Relaxed structures from a DFT study of Fe on Sn's site in SnO2 (P42/mnm)

They can include metastable forms, forms that only their symmetry keeps from distorting, and reference structures, such as a clean host or a free molecule. Many lattices were held, and may come from another functional. Learned potentials proposed many of the starting structures, and made any amorphous part.

A supercell with the defect (1 Fe, 80 O and 39 Sn atoms, charge +1, net moment 3 μB), relaxed in HSE06:
120
Lattice="9.5191 -4.7596 -6.4013 -4.7596 -9.5191 6.4013 -9.5191 4.7596 -6.4013" pbc="T T T"
O 0.87 -0.869 -11.36
O 1.422 -3.268 -9.626
O -1.439 -1.442 -9.613
Sn 0 0 -9.638
O -3.255 1.429 -9.625
O -3.838 -5.693 -7.993
O -0.933 -3.846 -8
O 3.829 -3.83 -8.013
Sn -2.377 -2.376 -8
Sn 2.365 -2.377 -8.007
O -3.827 -0.919 -8.004
O 0.914 -0.918 -8.024
O -5.667 0.931 -8.009
O -3.397 -8.152 -6.402
O -1.496 -6.263 -6.401
O 3.299 -6.213 -6.401
Sn -0.013 -4.77 -6.401
Sn -4.757 -4.75 -6.401
Sn 4.745 -4.749 -6.402
O -3.3 -3.298 -6.401
O 1.444 -3.302 -6.401
O 6.195 -3.284 -6.402
O -6.217 -1.452 -6.401
O -1.451 -1.456 -6.401
Sn -4.752 0.003 -6.401
Sn 0 0 -6.402
O -8.046 1.432 -6.402
O -3.286 1.455 -6.401
O -5.629 -8.65 -4.959
O -0.937 -8.611 -4.814
O 3.848 -8.596 -4.801
Sn -2.405 -7.169 -4.801
Sn -7.141 -7.133 -4.821
Sn 2.38 -7.139 -4.8
Sn 7.165 -7.11 -4.801
O -3.838 -5.693 -4.809
O 0.912 -5.682 -4.801
O 5.696 -5.669 -4.814
O -5.674 -3.833 -4.796
O -0.933 -3.845 -4.803
O 3.829 -3.83 -4.79
Sn -7.139 -2.38 -4.801
Sn -2.377 -2.376 -4.803
Sn 2.365 -2.377 -4.796
O -8.605 -0.926 -4.796
O -3.827 -0.918 -4.798
O 0.914 -0.919 -4.78
O -5.668 0.931 -4.794
Sn -7.138 2.373 -4.821
O -1.503 -10.949 -3.224
Sn -0.008 -9.516 -3.204
Sn 4.775 -9.513 -3.198
O -3.321 -8.077 -3.211
O 1.456 -8.064 -3.203
O 6.233 -8.047 -3.207
O -6.181 -6.251 -3.225
O -1.473 -6.232 -3.208
O 3.304 -6.215 -3.203
Sn -9.527 -4.756 -3.197
Sn -4.744 -4.753 -3.203
Sn -0.015 -4.765 -3.198
Sn 4.768 -4.763 -3.204
O -8.063 -3.305 -3.198
O -3.286 -3.287 -3.194
O 1.421 -3.268 -3.176
O -10.992 -1.472 -3.194
O -6.216 -1.455 -3.198
O -1.439 -1.442 -3.19
Sn -9.534 -0.006 -3.203
Sn -4.752 -0.003 -3.198
Sn 0 0 -3.166
O -3.256 1.43 -3.177
Sn 2.378 -11.892 -1.58
O 0.908 -10.449 -1.608
O -5.673 -8.601 -1.622
O -0.932 -8.601 -1.603
O 3.845 -8.593 -1.605
Sn -7.124 -7.143 -1.606
Sn -2.382 -7.143 -1.599
Sn 2.38 -7.139 -1.601
O -8.588 -5.69 -1.612
O -3.826 -5.673 -1.598
O 0.914 -5.686 -1.605
O -10.455 -3.851 -1.588
O -5.671 -3.837 -1.6
O -0.921 -3.826 -1.592
Sn -11.924 -2.409 -1.6
Sn -7.139 -2.38 -1.602
Sn -2.354 -2.35 -1.6
Sn 2.382 -2.387 -1.581
O -8.608 -0.923 -1.6
O -3.823 -0.909 -1.588
O 0.87 -0.87 -1.443
O -1.473 -10.974 0
O 3.287 -10.952 0
Sn -0.007 -9.522 0
O -3.308 -8.063 0
O 1.458 -8.067 0
O -10.954 -6.235 0
O -6.203 -6.218 0
O -1.459 -6.221 0
Sn -9.504 -4.771 0
Sn -0.003 -4.77 0
Sn -4.747 -4.749 0
O -8.058 -3.306 0
O -3.263 -3.256 0
O -1.362 -1.367 0
Fe 0 0 -0.001
O 0.908 -10.45 1.608
O -5.673 -8.601 1.622
O -0.932 -8.601 1.603
Sn -7.124 -7.142 1.606
Sn -2.382 -7.143 1.599
O -8.588 -5.689 1.612
O -3.826 -5.673 1.598
O -0.921 -3.826 1.592
O -1.504 -10.948 3.224
O -3.321 -8.077 3.211
O -6.18 -6.252 3.225
O -5.629 -8.65 4.958

A supercell with the defect (1 Fe, 80 O and 39 Sn atoms, charge +1, net moment 5 μB), relaxed in HSE06:
120
Lattice="9.5191 -4.7596 -6.4013 -4.7596 -9.5191 6.4013 -9.5191 4.7596 -6.4013" pbc="T T T"
O 0.927 -0.92 -11.199
O 1.459 -3.313 -9.608
O -1.461 -1.458 -9.604
Sn -0.002 -0.002 -9.6
O -3.319 1.504 -9.622
O -3.829 -5.687 -8.014
O -0.937 -3.856 -8.01
O 3.835 -3.835 -7.995
Sn -2.38 -2.379 -8.005
Sn 2.358 -2.393 -7.995
O -3.84 -0.913 -8.007
O 0.903 -0.928 -7.998
O -5.685 0.921 -8.006
O -3.292 -8.069 -6.401
O -1.46 -6.234 -6.401
O 3.295 -6.227 -6.401
Sn -4.727 -4.772 -6.401
Sn -0.015 -4.773 -6.401
Sn 4.751 -4.765 -6.401
O -3.303 -3.3 -6.401
O 1.433 -3.326 -6.401
O 6.231 -3.319 -6.401
O -6.21 -1.454 -6.401
O -1.47 -1.455 -6.401
Sn -4.742 0.023 -6.401
Sn -0.019 0.003 -6.401
O -8.055 1.462 -6.401
O -3.305 1.484 -6.401
O -5.673 -8.585 -4.798
O -0.911 -8.604 -4.773
O 3.831 -8.6 -4.799
Sn -2.372 -7.156 -4.792
Sn 2.369 -7.152 -4.811
Sn -7.141 -7.133 -4.824
Sn 7.138 -7.138 -4.801
O -3.829 -5.687 -4.788
O 0.913 -5.699 -4.796
O 5.69 -5.673 -4.804
O -0.937 -3.856 -4.793
O -5.697 -3.835 -4.825
O 3.835 -3.835 -4.807
Sn -2.379 -2.379 -4.798
Sn 2.358 -2.393 -4.807
Sn -7.072 -2.319 -4.752
O -8.591 -0.95 -4.824
O -3.84 -0.912 -4.796
O 0.903 -0.928 -4.805
O -5.685 0.921 -4.797
Sn -7.134 2.389 -4.795
Sn -9.517 -4.757 -3.251
O -1.453 -10.969 -3.177
Sn 0.002 -9.517 -3.15
Sn 4.757 -9.516 -3.201
O -3.271 -8.088 -3.179
O 1.464 -8.062 -3.171
O 6.205 -8.057 -3.2
O -1.429 -6.262 -3.175
O -6.253 -6.181 -3.229
O 3.321 -6.201 -3.239
Sn -4.762 -4.757 -3.201
Sn 0 -4.771 -3.199
Sn 4.775 -4.736 -3.212
O -8.055 -3.302 -3.23
O -3.314 -3.298 -3.201
O 1.459 -3.313 -3.195
O -10.948 -1.503 -3.227
O -1.461 -1.458 -3.199
O -6.198 -1.441 -3.162
Sn -9.519 -0.011 -3.203
Sn -4.744 0.024 -3.189
Sn -0.002 -0.002 -3.203
O -3.32 1.504 -3.18
Sn 2.378 -11.893 -1.577
O -5.693 -8.583 -1.609
O 3.822 -8.595 -1.577
Sn -7.139 -7.117 -1.607
Sn -2.38 -7.148 -1.579
Sn 2.448 -7.079 -1.649
O -8.6 -5.669 -1.629
O -3.845 -5.692 -1.606
O 0.928 -5.709 -1.578
O -10.43 -3.845 -1.628
O -5.688 -3.84 -1.603
O -0.921 -3.845 -1.607
Sn -11.891 -2.396 -1.609
Sn -7.15 -2.393 -1.59
Sn -2.381 -2.378 -1.6
Sn 2.385 -2.371 -1.606
O -8.606 -0.94 -1.606
O -3.829 -0.913 -1.597
O 0.927 -0.92 -1.604
O 0.868 -10.398 -1.446
O -0.881 -8.652 -1.448
O -1.498 -11.003 0
O 3.322 -10.973 0
Fe -0.122 -9.64 0
O -3.327 -8.053 0
O 1.444 -8.08 0
O -10.97 -6.217 0
O -6.226 -6.201 0
O -1.461 -6.203 0
Sn -9.523 -4.766 0
Sn -4.756 -4.76 0
Sn -0.002 -4.738 0
O -8.073 -3.315 0
O -3.3 -3.305 0
O -1.448 -1.466 0
Sn 0.001 0 0
O 0.869 -10.398 1.447
O -0.881 -8.652 1.447
O -5.693 -8.583 1.609
Sn -7.14 -7.117 1.607
Sn -2.38 -7.148 1.579
O -8.6 -5.669 1.629
O -3.845 -5.692 1.606
O -0.921 -3.845 1.607
O -1.453 -10.969 3.177
O -3.27 -8.088 3.179
O -6.253 -6.18 3.229
O -5.673 -8.585 4.798
